Relaxed structures from a DFT study of the MnP-type PtSi(010) / 7.5 F atoms per nm² / MnP-type PtSi(010) junction

They can include metastable forms and reference structures, such as a clean host or a free molecule. Learned potentials proposed many of the starting structures, and made any amorphous part.

The stack (F5Pt57Si57), relaxed in r2SCAN under constraints:
119
Lattice="8.1829 0 0 0.4734 8.1692 0 0 0 39" pbc="T T F"
Pt 1.628 0.217 6.5
Pt 7.396 1.799 6.5
Si 4.985 1.96 6.5
Si 1.607 2.633 6.5
Pt 5.956 4.301 6.5
Pt 3.541 5.884 6.5
Si 1.13 6.044 6.5
Si 5.935 6.717 6.5
Si 0 0 8.305
Pt 5.772 0.16 8.305
Pt 3.357 1.743 8.305
Si 7.706 3.412 8.305
Si 4.328 4.084 8.305
Pt 1.917 4.245 8.305
Pt 7.685 5.827 8.305
Si 3.852 7.496 8.305
Pt 1.628 0.217 10.11
Pt 7.396 1.799 10.11
Si 4.985 1.96 10.11
Si 1.607 2.633 10.11
Pt 5.956 4.301 10.11
Pt 3.541 5.884 10.11
Si 1.13 6.044 10.11
Si 5.935 6.717 10.11
Si 8.164 0.008 11.892
Pt 5.765 0.17 11.913
Pt 3.359 1.755 11.913
Si 7.686 3.402 11.946
Si 4.319 4.091 11.903
Pt 1.906 4.234 11.931
Pt 7.683 5.832 11.902
Si 3.845 7.499 11.914
Pt 1.601 0.208 13.654
Si 4.984 1.972 13.712
Pt 5.944 4.27 13.674
Pt 3.568 5.886 13.719
Si 1.155 6.044 13.686
Si 5.906 6.694 13.691
Pt 7.382 1.802 13.799
Si 1.582 2.642 13.772
Pt 3.315 1.76 15.408
Pt 1.848 4.345 15.446
Pt 7.689 5.882 15.43
Si 8.129 0.02 15.452
Pt 5.644 0.083 15.514
Si 4.213 4.048 15.514
Si 3.789 7.479 15.598
Si 7.859 3.402 15.677
Pt 5.995 4.135 17.017
Pt 1.557 0.076 17.127
Pt 7.343 1.574 17.132
Si 5.008 1.957 17.177
Si 5.877 6.535 17.193
Pt 3.584 5.765 17.384
Si 1.116 6.051 17.416
F 4.323 1.483 18.542
F 1.966 3.233 18.521
Si 7.904 0.046 18.798
Pt 7.355 6.006 18.96
Si 2.369 4.637 19.187
Si 4.86 5.64 19.608
F 7.828 3.013 19.837
F 2.21 1.175 19.93
F 4.458 7.162 20.019
Pt 3.656 4.09 21.134
Pt 1.187 5.543 21.053
Pt 7.99 8.092 21.14
Si 7.39 2.308 21.202
Si 2.79 1.8 21.278
Si 6.986 5.809 21.303
Pt 5.155 1.574 21.429
Si 1.897 3.937 22.737
Si 1.591 7.251 22.69
Si 6.202 7.896 22.821
Pt 0.957 1.57 22.865
Si 5.308 3.282 22.946
Pt 3.317 0.047 23.014
Pt 7.671 4.04 22.956
Pt 5.229 5.678 23.018
Pt 3.49 4.084 24.611
Pt 7.876 8.15 24.623
Si 2.58 1.752 24.687
Si 7.381 2.402 24.711
Pt 1.15 5.695 24.701
Si 6.926 5.86 24.702
Si 3.485 6.524 24.657
Pt 5.021 1.646 24.805
Pt 0.937 1.539 26.474
Si 5.297 3.248 26.532
Si 1.921 3.888 26.46
Pt 7.689 4.058 26.502
Pt 5.266 5.643 26.471
Si 1.43 7.301 26.483
Si 6.259 7.983 26.453
Pt 3.825 8.123 26.489
Pt 7.396 0.013 28.285
Pt 4.981 1.595 28.285
Si 2.57 1.756 28.285
Si 7.375 2.429 28.285
Pt 3.541 4.097 28.285
Pt 1.126 5.68 28.285
Si 6.898 5.84 28.285
Si 3.52 6.513 28.285
Pt 0.942 1.539 30.09
Si 5.292 3.208 30.09
Si 1.913 3.881 30.09
Pt 7.685 4.041 30.09
Pt 5.271 5.624 30.09
Si 1.437 7.292 30.09
Si 6.241 7.965 30.09
Pt 3.831 8.126 30.09
Pt 7.396 0.013 31.895
Pt 4.981 1.595 31.895
Si 2.57 1.756 31.895
Si 7.375 2.429 31.895
Pt 3.541 4.097 31.895
Pt 1.126 5.68 31.895
Si 6.898 5.84 31.895
Si 3.52 6.513 31.895

The stack (F5Pt56Si56), relaxed in r2SCAN under constraints:
117
Lattice="8.1829 0 0 0.4734 8.1692 0 0 0 39" pbc="T T F"
Pt 1.628 0.217 6.5
Pt 7.396 1.799 6.5
Si 4.985 1.96 6.5
Si 1.607 2.633 6.5
Pt 5.956 4.301 6.5
Pt 3.541 5.884 6.5
Si 1.13 6.044 6.5
Si 5.935 6.717 6.5
Si 0 0 8.305
Pt 5.772 0.16 8.305
Pt 3.357 1.743 8.305
Si 7.706 3.412 8.305
Si 4.328 4.084 8.305
Pt 1.917 4.245 8.305
Pt 7.685 5.827 8.305
Si 3.852 7.496 8.305
Pt 1.628 0.217 10.11
Pt 7.396 1.799 10.11
Si 4.985 1.96 10.11
Si 1.607 2.633 10.11
Pt 5.956 4.301 10.11
Pt 3.541 5.884 10.11
Si 1.13 6.044 10.11
Si 5.935 6.717 10.11
Pt 5.789 0.172 11.901
Pt 3.356 1.761 11.936
Si 7.707 3.43 11.892
Si 4.357 4.085 11.943
Pt 1.916 4.246 11.888
Pt 7.682 5.837 11.94
Si 3.856 7.538 11.865
Si 0.029 0.028 11.967
Pt 3.583 5.886 13.576
Pt 7.475 1.836 13.661
Si 5.063 1.923 13.668
Si 1.599 2.648 13.748
Si 1.185 6.072 13.655
Si 5.889 6.72 13.715
Pt 1.642 0.176 13.849
Pt 5.926 4.254 13.817
Pt 3.374 1.848 15.309
Pt 7.663 5.932 15.3
Pt 5.669 0.189 15.409
Pt 1.837 4.386 15.43
Si 4.174 4.197 15.546
Si 7.805 3.447 15.579
Si 3.874 7.501 15.561
Si 0.509 8.132 15.688
Pt 5.907 4.221 17.048
Pt 7.359 1.663 17.085
Si 5.052 1.974 17.062
Si 1.118 5.955 17.155
Pt 3.509 5.905 17.379
Pt 1.744 8.085 17.883
F 4.171 1.58 18.341
F 8.312 5.492 18.312
Si 4.689 4.686 19.018
Si 7.738 0.919 19.205
Si 3.236 7.117 19.592
F 6.24 6.547 19.685
F 2.211 2.456 19.841
F 8.115 3.752 19.849
Si 5.381 7.716 20.446
Pt 1.247 7.841 20.808
Pt 6.467 1.225 21.142
Pt 4.95 3.785 21.143
Si 7.333 3.479 21.21
Pt 2.605 5.422 21.234
Si 2.704 2.971 21.272
Si 0.783 6.25 22.548
Si 8.237 1.276 22.715
Si 4.74 1.989 22.783
Pt 0.969 3.709 22.849
Si 4.378 5.558 22.765
Pt 6.79 5.244 22.889
Pt 5.376 7.73 22.889
Pt 2.433 1.196 22.957
Pt 1.223 7.717 24.544
Pt 6.574 1.191 24.594
Si 2.691 2.866 24.629
Si 7.492 3.501 24.607
Pt 5.055 3.636 24.599
Pt 2.72 5.286 24.613
Si 7.079 6.913 24.584
Si 3.65 7.568 24.559
Pt 2.395 1.208 26.387
Si 8.174 1.378 26.393
Si 4.801 2.038 26.392
Pt 0.968 3.725 26.392
Pt 6.731 5.292 26.388
Si 4.325 5.457 26.392
Si 0.94 6.142 26.37
Pt 5.29 7.793 26.37
Pt 6.542 1.159 28.188
Si 2.708 2.828 28.188
Si 7.513 3.501 28.188
Pt 5.102 3.661 28.188
Pt 2.687 5.244 28.188
Si 7.036 6.912 28.188
Si 3.658 7.585 28.188
Pt 1.247 7.746 28.188
Pt 2.398 1.215 29.993
Si 8.17 1.376 29.993
Si 4.791 2.049 29.993
Pt 0.958 3.717 29.993
Pt 6.726 5.3 29.993
Si 4.315 5.46 29.993
Si 0.937 6.133 29.993
Pt 5.286 7.802 29.993
Pt 6.542 1.159 31.798
Si 2.708 2.828 31.798
Si 7.513 3.501 31.798
Pt 5.102 3.661 31.798
Pt 2.687 5.244 31.798
Si 7.036 6.912 31.798
Si 3.658 7.585 31.798
Pt 1.247 7.746 31.798

The stack (F5Pt58Si58), relaxed in r2SCAN under constraints:
121
Lattice="8.1829 0 0 0.4734 8.1692 0 0 0 39" pbc="T T F"
Pt 1.628 0.217 6.5
Pt 7.396 1.799 6.5
Si 4.985 1.96 6.5
Si 1.607 2.633 6.5
Pt 5.956 4.301 6.5
Pt 3.541 5.884 6.5
Si 1.13 6.044 6.5
Si 5.935 6.717 6.5
Si 0 0 8.305
Pt 5.772 0.16 8.305
Pt 3.357 1.743 8.305
Si 7.706 3.412 8.305
Si 4.328 4.084 8.305
Pt 1.917 4.245 8.305
Pt 7.685 5.827 8.305
Si 3.852 7.496 8.305
Pt 1.628 0.217 10.11
Pt 7.396 1.799 10.11
Si 4.985 1.96 10.11
Si 1.607 2.633 10.11
Pt 5.956 4.301 10.11
Pt 3.541 5.884 10.11
Si 1.13 6.044 10.11
Si 5.935 6.717 10.11
Si 8.174 0.009 11.916
Pt 5.763 0.168 11.92
Pt 3.346 1.741 11.915
Si 7.676 3.426 11.909
Si 4.319 4.088 11.908
Pt 1.907 4.255 11.908
Pt 7.67 5.842 11.909
Si 3.864 7.5 11.908
Si 1.612 2.574 13.644
Pt 1.612 0.178 13.732
Pt 7.425 1.817 13.682
Si 4.993 1.958 13.729
Pt 5.913 4.276 13.72
Pt 3.571 5.932 13.707
Si 1.109 6.07 13.728
Si 5.927 6.723 13.745
Pt 1.903 4.264 15.254
Pt 5.727 0.179 15.529
Pt 3.322 1.729 15.519
Si 7.771 3.54 15.454
Pt 7.618 5.927 15.473
Si 4.248 4.255 15.6
Si 0.541 8.033 15.621
Si 3.794 7.5 15.655
Pt 7.564 1.741 16.989
Si 1.625 2.536 17.011
Pt 6.013 4.206 17.136
Si 5.112 1.981 17.157
Si 6.221 6.675 17.449
Pt 3.869 6.05 17.458
Pt 1.52 0.028 17.562
F 2.149 3.266 18.315
F 4.41 1.444 18.493
F 0.989 5.577 18.863
Si 7.816 0.446 19.103
Si 2.229 6.515 19.261
Si 5.972 4.865 19.425
Pt 6.927 2.702 19.503
Pt 6.5 7.202 19.807
F 3.065 2.259 20.48
F 1.076 3.891 20.548
Pt 4.044 5.589 20.501
Si 3.389 3.487 21.447
Pt 7.419 0.949 21.556
Si 8.192 3.266 21.584
Si 8.007 6.709 21.616
Pt 2.155 7.412 21.603
Si 4.708 7.603 21.581
Pt 5.747 3.683 21.752
Si 0.95 1.146 23.217
Si 5.233 5.39 23.23
Si 5.617 1.877 23.261
Pt 7.712 5.042 23.324
Si 1.914 5.832 23.331
Pt 3.351 0.89 23.399
Pt 1.934 3.417 23.372
Pt 6.296 7.633 23.491
Pt 3.66 5.073 25.037
Pt 7.517 0.977 25.139
Si 3.639 2.617 25.091
Si 0.258 3.261 25.149
Si 7.993 6.676 25.124
Pt 6.022 3.406 25.193
Si 4.555 7.403 25.16
Pt 2.122 7.506 25.183
Pt 3.345 0.989 26.929
Si 0.935 1.164 26.933
Si 5.737 1.815 26.949
Pt 1.928 3.501 26.922
Pt 7.67 5.068 26.939
Si 5.25 5.227 26.907
Pt 6.235 7.566 26.929
Si 1.874 5.899 26.951
Pt 7.487 0.942 28.733
Si 3.653 2.611 28.733
Si 0.275 3.283 28.733
Pt 6.047 3.444 28.733
Pt 3.632 5.026 28.733
Si 7.981 6.695 28.733
Si 4.603 7.368 28.733
Pt 2.192 7.529 28.733
Pt 3.343 0.998 30.538
Si 0.932 1.159 30.538
Si 5.736 1.832 30.538
Pt 1.903 3.5 30.538
Pt 7.671 5.083 30.538
Si 5.26 5.243 30.538
Si 1.882 5.916 30.538
Pt 6.231 7.585 30.538
Pt 7.487 0.942 32.343
Si 3.653 2.611 32.343
Si 0.275 3.283 32.343
Pt 6.047 3.444 32.343
Pt 3.632 5.026 32.343
Si 7.981 6.695 32.343
Si 4.603 7.368 32.343
Pt 2.192 7.529 32.343

The stack (F5Pt56Si56), relaxed in r2SCAN under constraints:
117
Lattice="8.1829 0 0 0.4734 8.1692 0 0 0 39" pbc="T T F"
Pt 1.628 0.217 6.5
Pt 7.396 1.799 6.5
Si 4.985 1.96 6.5
Si 1.607 2.633 6.5
Pt 5.956 4.301 6.5
Pt 3.541 5.884 6.5
Si 1.13 6.044 6.5
Si 5.935 6.717 6.5
Si 0 0 8.305
Pt 5.772 0.16 8.305
Pt 3.357 1.743 8.305
Si 7.706 3.412 8.305
Si 4.328 4.084 8.305
Pt 1.917 4.245 8.305
Pt 7.685 5.827 8.305
Si 3.852 7.496 8.305
Pt 1.628 0.217 10.11
Pt 7.396 1.799 10.11
Si 4.985 1.96 10.11
Si 1.607 2.633 10.11
Pt 5.956 4.301 10.11
Pt 3.541 5.884 10.11
Si 1.13 6.044 10.11
Si 5.935 6.717 10.11
Si 0.027 0.002 11.936
Pt 5.777 0.151 11.913
Pt 3.357 1.747 11.898
Si 7.709 3.457 11.86
Pt 1.93 4.266 11.911
Pt 7.687 5.847 11.921
Si 3.849 7.506 11.908
Si 4.357 4.099 11.962
Pt 7.449 1.827 13.592
Si 5.051 1.977 13.623
Si 1.576 2.671 13.726
Pt 3.613 5.899 13.695
Si 1.182 6.038 13.698
Pt 1.598 0.198 13.781
Pt 5.964 4.253 13.827
Si 5.931 6.685 13.75
Pt 3.353 1.894 15.21
Pt 5.668 0.253 15.366
Pt 1.916 4.371 15.444
Pt 7.688 5.887 15.385
Si 7.817 3.41 15.524
Si 3.884 7.558 15.517
Si 8.522 8.156 15.528
Si 4.294 4.187 15.76
Pt 1.645 0.013 17.017
Si 5.049 1.971 17.023
Pt 7.453 1.7 17.136
Si 1.34 5.95 17.136
Pt 6.101 4.133 17.301
F 3.925 1.391 17.999
F 1.855 2.954 18.151
F 5.644 7.216 18.382
Si 0.357 3.043 18.755
Si 5.964 5.769 18.994
Pt 8.425 5.464 19.145
Si 1.093 7.807 19.166
F 5.532 1.131 19.662
F 3.522 2.921 19.832
Pt 0.381 1.547 20.716
Si 2.048 5.696 20.729
Pt 4.529 5.49 20.835
Pt 6.894 3.903 20.9
Pt 3.038 7.956 20.923
Si 6.129 1.69 21.019
Si 2.681 2.26 21.016
Si 5.003 7.201 22.318
Si 5.237 3.821 22.544
Pt 6.768 0.003 22.64
Pt 4.294 1.42 22.637
Si 0.474 3.225 22.551
Pt 2.828 4.034 22.646
Si 1.409 7.877 22.611
Pt 0.432 5.642 22.65
Pt 4.527 5.707 24.273
Si 6.889 6.472 24.32
Pt 0.217 1.602 24.399
Si 5.968 1.712 24.389
Si 2.568 2.389 24.396
Pt 6.874 4.042 24.388
Si 2.087 5.825 24.378
Pt 3.028 8.124 24.449
Si 4.811 7.254 26.137
Pt 4.306 1.521 26.178
Si 0.482 3.202 26.182
Si 5.281 3.858 26.178
Pt 2.886 4.043 26.168
Pt 0.446 5.607 26.185
Si 1.41 7.938 26.2
Pt 7.19 8.105 26.151
Pt 0.174 1.574 27.972
Si 5.947 1.735 27.972
Si 2.568 2.408 27.972
Pt 6.917 4.076 27.972
Pt 4.503 5.659 27.972
Si 2.092 5.819 27.972
Si 6.896 6.492 27.972
Pt 3.062 8.161 27.972
Pt 4.319 1.518 29.777
Si 0.485 3.187 29.777
Si 5.289 3.86 29.777
Pt 2.879 4.02 29.777
Pt 0.464 5.603 29.777
Si 4.813 7.271 29.777
Si 1.435 7.944 29.777
Pt 7.207 8.105 29.777
Pt 0.174 1.574 31.582
Si 5.947 1.735 31.582
Si 2.568 2.408 31.582
Pt 6.917 4.076 31.582
Pt 4.503 5.659 31.582
Si 2.092 5.819 31.582
Si 6.896 6.492 31.582
Pt 3.062 8.161 31.582

The stack (F5Pt58Si58), relaxed in r2SCAN under constraints:
121
Lattice="8.1829 0 0 0.4734 8.1692 0 0 0 39" pbc="T T F"
Pt 1.628 0.217 6.5
Pt 7.396 1.799 6.5
Si 4.985 1.96 6.5
Si 1.607 2.633 6.5
Pt 5.956 4.301 6.5
Pt 3.541 5.884 6.5
Si 1.13 6.044 6.5
Si 5.935 6.717 6.5
Si 0 0 8.305
Pt 5.772 0.16 8.305
Pt 3.357 1.743 8.305
Si 7.706 3.412 8.305
Si 4.328 4.084 8.305
Pt 1.917 4.245 8.305
Pt 7.685 5.827 8.305
Si 3.852 7.496 8.305
Pt 1.628 0.217 10.11
Pt 7.396 1.799 10.11
Si 4.985 1.96 10.11
Si 1.607 2.633 10.11
Pt 5.956 4.301 10.11
Pt 3.541 5.884 10.11
Si 1.13 6.044 10.11
Si 5.935 6.717 10.11
Si 0.01 0.013 11.931
Pt 5.775 0.178 11.885
Pt 3.327 1.751 11.933
Si 7.704 3.422 11.906
Si 4.312 4.066 11.878
Pt 1.9 4.242 11.932
Pt 7.696 5.844 11.929
Si 3.862 7.522 11.883
Pt 5.914 4.25 13.644
Pt 3.608 5.888 13.616
Pt 7.411 1.845 13.698
Si 4.951 1.968 13.747
Si 1.195 6.037 13.73
Si 5.934 6.718 13.684
Pt 1.623 0.176 13.778
Si 1.61 2.608 13.783
Pt 7.612 5.87 15.319
Pt 5.692 0.226 15.449
Si 4.33 3.957 15.543
Pt 1.96 4.326 15.452
Si 3.844 7.485 15.499
Si 8.572 8.143 15.491
Pt 3.234 1.703 15.595
Si 7.824 3.471 15.562
Pt 7.551 1.664 17.038
Si 6.119 6.52 17.102
Pt 6.08 4.091 17.228
Pt 3.874 5.936 17.222
Si 5.011 1.912 17.355
Si 1.715 1.438 17.522
Si 1.886 4.58 17.905
F 0.8 5.757 18.045
F 6.832 7.217 18.331
F 1.931 7.963 18.305
Si 3.588 7.527 18.969
Pt 3.574 1.667 19.185
Pt 0.859 2.898 19.246
Si 7.07 4.181 19.388
Pt 3.681 4.451 19.562
F 0.455 6.692 20.163
F 6.124 0.148 20.329
Si 4.793 2.817 21.108
Si 2.134 3.487 21.107
Pt 3.645 6.697 21.204
Pt 7.228 2.544 21.411
Pt 5.975 5.045 21.354
Pt 1.659 1.062 21.523
Si 1.243 7.01 21.496
Si 5.93 7.43 21.472
Pt 1.846 5.088 22.915
Si 3.342 0.176 23.031
Si 7.668 4.26 22.971
Si 8.09 0.882 23.054
Si 4.299 4.925 23.122
Pt 5.662 0.986 23.22
Pt 3.337 2.635 23.208
Pt 7.634 6.676 23.176
Pt 7.382 2.672 24.833
Si 1.558 3.5 24.819
Pt 3.481 6.71 24.822
Pt 1.567 1.049 24.925
Si 4.964 2.837 24.949
Si 1.087 6.903 24.934
Si 5.861 7.538 24.934
Pt 5.922 5.142 24.991
Si 3.305 0.166 26.677
Si 8.136 0.856 26.709
Pt 5.728 1.009 26.688
Pt 3.314 2.592 26.733
Si 7.669 4.248 26.688
Si 4.258 4.932 26.725
Pt 1.858 5.09 26.655
Pt 7.64 6.685 26.741
Pt 1.589 1.06 28.505
Pt 7.358 2.643 28.505
Si 4.947 2.804 28.505
Si 1.568 3.476 28.505
Pt 5.917 5.145 28.505
Pt 3.503 6.727 28.505
Si 1.092 6.888 28.505
Si 5.897 7.561 28.505
Si 3.34 0.171 30.311
Si 8.144 0.844 30.311
Pt 5.734 1.004 30.311
Pt 3.319 2.587 30.311
Si 7.668 4.255 30.311
Si 4.29 4.928 30.311
Pt 1.879 5.089 30.311
Pt 7.647 6.671 30.311
Pt 1.589 1.06 32.116
Pt 7.358 2.643 32.116
Si 4.947 2.804 32.116
Si 1.568 3.476 32.116
Pt 5.917 5.145 32.116
Pt 3.503 6.727 32.116
Si 1.092 6.888 32.116
Si 5.897 7.561 32.116

The stack (F5Pt55Si55), relaxed in r2SCAN under constraints:
115
Lattice="8.1829 0 0 0.4734 8.1692 0 0 0 39" pbc="T T F"
Pt 1.628 0.217 6.5
Pt 7.396 1.799 6.5
Si 4.985 1.96 6.5
Si 1.607 2.633 6.5
Pt 5.956 4.301 6.5
Pt 3.541 5.884 6.5
Si 1.13 6.044 6.5
Si 5.935 6.717 6.5
Si 0 0 8.305
Pt 5.772 0.16 8.305
Pt 3.357 1.743 8.305
Si 7.706 3.412 8.305
Si 4.328 4.084 8.305
Pt 1.917 4.245 8.305
Pt 7.685 5.827 8.305
Si 3.852 7.496 8.305
Pt 1.628 0.217 10.11
Pt 7.396 1.799 10.11
Si 4.985 1.96 10.11
Si 1.607 2.633 10.11
Pt 5.956 4.301 10.11
Pt 3.541 5.884 10.11
Si 1.13 6.044 10.11
Si 5.935 6.717 10.11
Si 8.179 0.011 11.927
Pt 5.764 0.161 11.922
Pt 3.343 1.737 11.919
Si 7.708 3.422 11.901
Si 4.31 4.073 11.887
Pt 1.91 4.262 11.912
Pt 7.686 5.853 11.902
Si 3.843 7.495 11.924
Pt 5.945 4.275 13.611
Pt 7.467 1.84 13.684
Si 5.057 1.94 13.707
Si 1.606 2.602 13.681
Pt 3.582 5.904 13.728
Si 1.14 6.04 13.728
Pt 1.572 0.164 13.769
Si 5.921 6.722 13.766
Pt 3.309 1.867 15.336
Pt 7.605 5.857 15.321
Pt 5.702 0.213 15.39
Pt 1.917 4.281 15.403
Si 4.346 4.073 15.495
Si 3.863 7.663 15.515
Si 7.723 3.476 15.567
Si 8.631 7.965 15.755
Pt 2.438 6.522 16.913
Si 1.72 2.498 17.038
Pt 7.601 1.706 17.147
Pt 5.903 4.221 17.181
Si 1.314 0.307 17.989
Si 4.38 5.854 18.141
F 4.21 1.439 18.302
Si 5.619 2.18 18.327
F 5.227 7.198 18.34
F 2.401 3.133 18.604
F 7.541 6.732 18.718
F 0.313 4.416 18.853
Pt 5.389 3.99 20.062
Pt 7.006 1.659 20.18
Si 7.865 3.914 20.245
Pt 3.134 5.679 20.189
Si 7.649 7.427 20.152
Pt 1.246 0.029 20.296
Si 3.1 3.28 20.271
Pt 7.187 5.668 21.787
Si 4.801 5.942 21.771
Si 1.432 6.455 21.807
Si 0.534 1.78 21.9
Si 5.281 2.36 21.856
Pt 1.447 4.083 21.94
Pt 5.871 8.125 21.919
Pt 2.971 1.56 21.95
Pt 5.595 4.046 23.65
Si 7.518 7.302 23.642
Si 4.177 7.954 23.611
Pt 1.728 8.08 23.602
Si 3.243 3.21 23.676
Si 7.997 3.879 23.706
Pt 3.225 5.631 23.685
Pt 7.067 1.572 23.757
Si 1.45 6.523 25.446
Pt 2.918 1.588 25.462
Si 0.524 1.75 25.495
Si 5.311 2.43 25.459
Pt 1.485 4.096 25.487
Pt 7.245 5.679 25.455
Si 4.835 5.84 25.474
Pt 5.786 8.168 25.465
Pt 7.049 1.54 27.269
Si 3.215 3.209 27.269
Si 8.02 3.882 27.269
Pt 5.609 4.043 27.269
Pt 3.194 5.625 27.269
Si 7.543 7.294 27.269
Si 4.165 7.966 27.269
Pt 1.754 8.127 27.269
Pt 5.319 0.014 29.074
Pt 2.905 1.596 29.074
Si 0.494 1.757 29.074
Si 5.298 2.43 29.074
Pt 1.464 4.099 29.074
Pt 7.233 5.681 29.074
Si 4.822 5.842 29.074
Si 1.444 6.515 29.074
Pt 7.049 1.54 30.879
Si 3.215 3.209 30.879
Si 8.02 3.882 30.879
Pt 5.609 4.043 30.879
Pt 3.194 5.625 30.879
Si 7.543 7.294 30.879
Si 4.165 7.966 30.879
Pt 1.754 8.127 30.879

One of the parted halves (F4Pt28Si28), relaxed in r2SCAN with the first 24 atoms held:
60
Lattice="8.1829 0 0 0.4734 8.1692 0 0 0 39" pbc="T T F"
Pt 1.628 0.217 6.5
Pt 7.396 1.799 6.5
Si 4.985 1.96 6.5
Si 1.607 2.633 6.5
Pt 5.956 4.301 6.5
Pt 3.541 5.884 6.5
Si 1.13 6.044 6.5
Si 5.935 6.717 6.5
Si 0 0 8.305
Pt 5.772 0.16 8.305
Pt 3.357 1.743 8.305
Si 7.706 3.412 8.305
Si 4.328 4.084 8.305
Pt 1.917 4.245 8.305
Pt 7.685 5.827 8.305
Si 3.852 7.496 8.305
Pt 1.628 0.217 10.11
Pt 7.396 1.799 10.11
Si 4.985 1.96 10.11
Si 1.607 2.633 10.11
Pt 5.956 4.301 10.11
Pt 3.541 5.884 10.11
Si 1.13 6.044 10.11
Si 5.935 6.717 10.11
Si 8.167 0.011 11.902
Pt 5.748 0.165 11.912
Pt 3.354 1.766 11.913
Si 7.694 3.427 11.903
Si 4.312 4.096 11.903
Pt 1.893 4.25 11.912
Pt 7.681 5.852 11.913
Si 3.839 7.511 11.903
Pt 1.624 0.227 13.687
Pt 7.385 1.804 13.689
Si 4.975 1.983 13.73
Si 1.586 2.643 13.729
Pt 5.952 4.313 13.689
Pt 3.53 5.888 13.689
Si 1.12 6.067 13.73
Si 5.914 6.728 13.73
Si 7.733 3.457 15.481
Si 4.282 4.06 15.48
Si 3.879 7.542 15.479
Si 8.609 8.144 15.48
Pt 5.726 0.159 15.568
Pt 3.361 1.79 15.571
Pt 1.872 4.242 15.569
Pt 7.689 5.872 15.571
Pt 1.686 0.028 17.021
Pt 7.579 1.73 17.022
Pt 6.014 4.111 17.024
Pt 3.725 5.815 17.02
Si 5.14 1.931 17.267
Si 1.625 2.475 17.267
Si 1.285 6.015 17.267
Si 5.954 6.56 17.266
F 4.606 1.447 18.687
F 2.138 2.981 18.686
F 0.752 5.534 18.687
F 6.466 7.066 18.685

One of the parted halves (FPt29Si29), relaxed in r2SCAN with the first 24 atoms held:
59
Lattice="8.1829 0 0 0.4734 8.1692 0 0 0 39" pbc="T T F"
Pt 7.638 0.456 28.271
Pt 5.223 2.038 28.271
Si 2.813 2.199 28.271
Si 7.617 2.872 28.271
Pt 3.783 4.541 28.271
Pt 1.369 6.123 28.271
Si 7.141 6.284 28.271
Si 3.762 6.957 28.271
Si 6.01 0.239 30.076
Pt 3.6 0.4 30.076
Pt 1.185 1.982 30.076
Si 5.534 3.651 30.076
Si 2.156 4.324 30.076
Pt 7.928 4.485 30.076
Pt 5.513 6.067 30.076
Si 1.679 7.736 30.076
Pt 7.638 0.456 31.881
Pt 5.223 2.038 31.881
Si 2.813 2.199 31.881
Si 7.617 2.872 31.881
Pt 3.783 4.541 31.881
Pt 1.369 6.123 31.881
Si 7.141 6.284 31.881
Si 3.762 6.957 31.881
Si 5.766 0.221 19.563
F 2.24 1.837 19.67
Pt 5.459 6.266 19.666
Si 7.6 2.885 21.031
Si 3.668 6.822 21.006
Pt 5.317 1.956 21.092
Si 2.932 2.242 21.054
Si 7.25 6.259 21.118
Pt 7.616 0.4 21.291
Pt 3.872 4.421 21.303
Pt 1.44 6.053 21.266
Pt 3.53 0.371 22.706
Pt 1.199 2.022 22.823
Si 5.578 3.658 22.839
Si 1.654 7.769 22.84
Si 5.942 0.269 22.921
Si 2.13 4.317 22.862
Pt 7.903 4.488 22.924
Pt 5.542 6.114 22.988
Pt 5.195 2.02 24.631
Si 2.795 2.212 24.649
Si 3.75 6.97 24.612
Pt 7.641 0.464 24.698
Si 7.598 2.865 24.672
Pt 3.774 4.528 24.697
Pt 1.388 6.132 24.676
Si 7.164 6.304 24.709
Pt 3.58 0.403 26.432
Si 5.994 0.249 26.48
Pt 1.18 2.007 26.478
Si 5.51 3.652 26.46
Si 2.15 4.325 26.478
Pt 7.913 4.49 26.466
Pt 5.509 6.083 26.49
Si 1.678 7.75 26.47

One of the parted halves (F3Pt28Si28), relaxed in r2SCAN with the first 24 atoms held:
59
Lattice="8.1829 0 0 0.4734 8.1692 0 0 0 39" pbc="T T F"
Pt 1.628 0.217 6.5
Pt 7.396 1.799 6.5
Si 4.985 1.96 6.5
Si 1.607 2.633 6.5
Pt 5.956 4.301 6.5
Pt 3.541 5.884 6.5
Si 1.13 6.044 6.5
Si 5.935 6.717 6.5
Si 0 0 8.305
Pt 5.772 0.16 8.305
Pt 3.357 1.743 8.305
Si 7.706 3.412 8.305
Si 4.328 4.084 8.305
Pt 1.917 4.245 8.305
Pt 7.685 5.827 8.305
Si 3.852 7.496 8.305
Pt 1.628 0.217 10.11
Pt 7.396 1.799 10.11
Si 4.985 1.96 10.11
Si 1.607 2.633 10.11
Pt 5.956 4.301 10.11
Pt 3.541 5.884 10.11
Si 1.13 6.044 10.11
Si 5.935 6.717 10.11
Si 8.173 0.009 11.904
Pt 5.745 0.16 11.912
Pt 3.354 1.76 11.921
Si 7.702 3.432 11.895
Si 4.306 4.093 11.896
Pt 1.892 4.252 11.913
Pt 7.681 5.855 11.91
Si 3.835 7.505 11.911
Pt 1.621 0.224 13.706
Pt 7.392 1.815 13.659
Si 4.964 1.977 13.75
Si 1.593 2.64 13.732
Pt 5.953 4.307 13.672
Pt 3.531 5.879 13.702
Si 1.124 6.062 13.735
Si 5.91 6.708 13.705
Pt 5.729 0.153 15.473
Si 7.711 3.452 15.473
Si 4.288 4.039 15.492
Si 3.877 7.544 15.491
Si 8.615 8.148 15.503
Pt 3.343 1.784 15.593
Pt 1.862 4.226 15.582
Pt 7.701 5.874 15.569
Pt 7.524 1.728 17.007
Pt 6.013 4.134 17.033
Pt 3.711 5.815 17.016
Pt 1.684 0.024 17.06
Si 5.946 6.567 17.238
Si 5.129 1.947 17.341
Si 1.574 2.46 17.279
Si 1.278 6.009 17.284
F 6.429 7.14 18.645
F 2.081 2.974 18.701
F 0.73 5.523 18.697
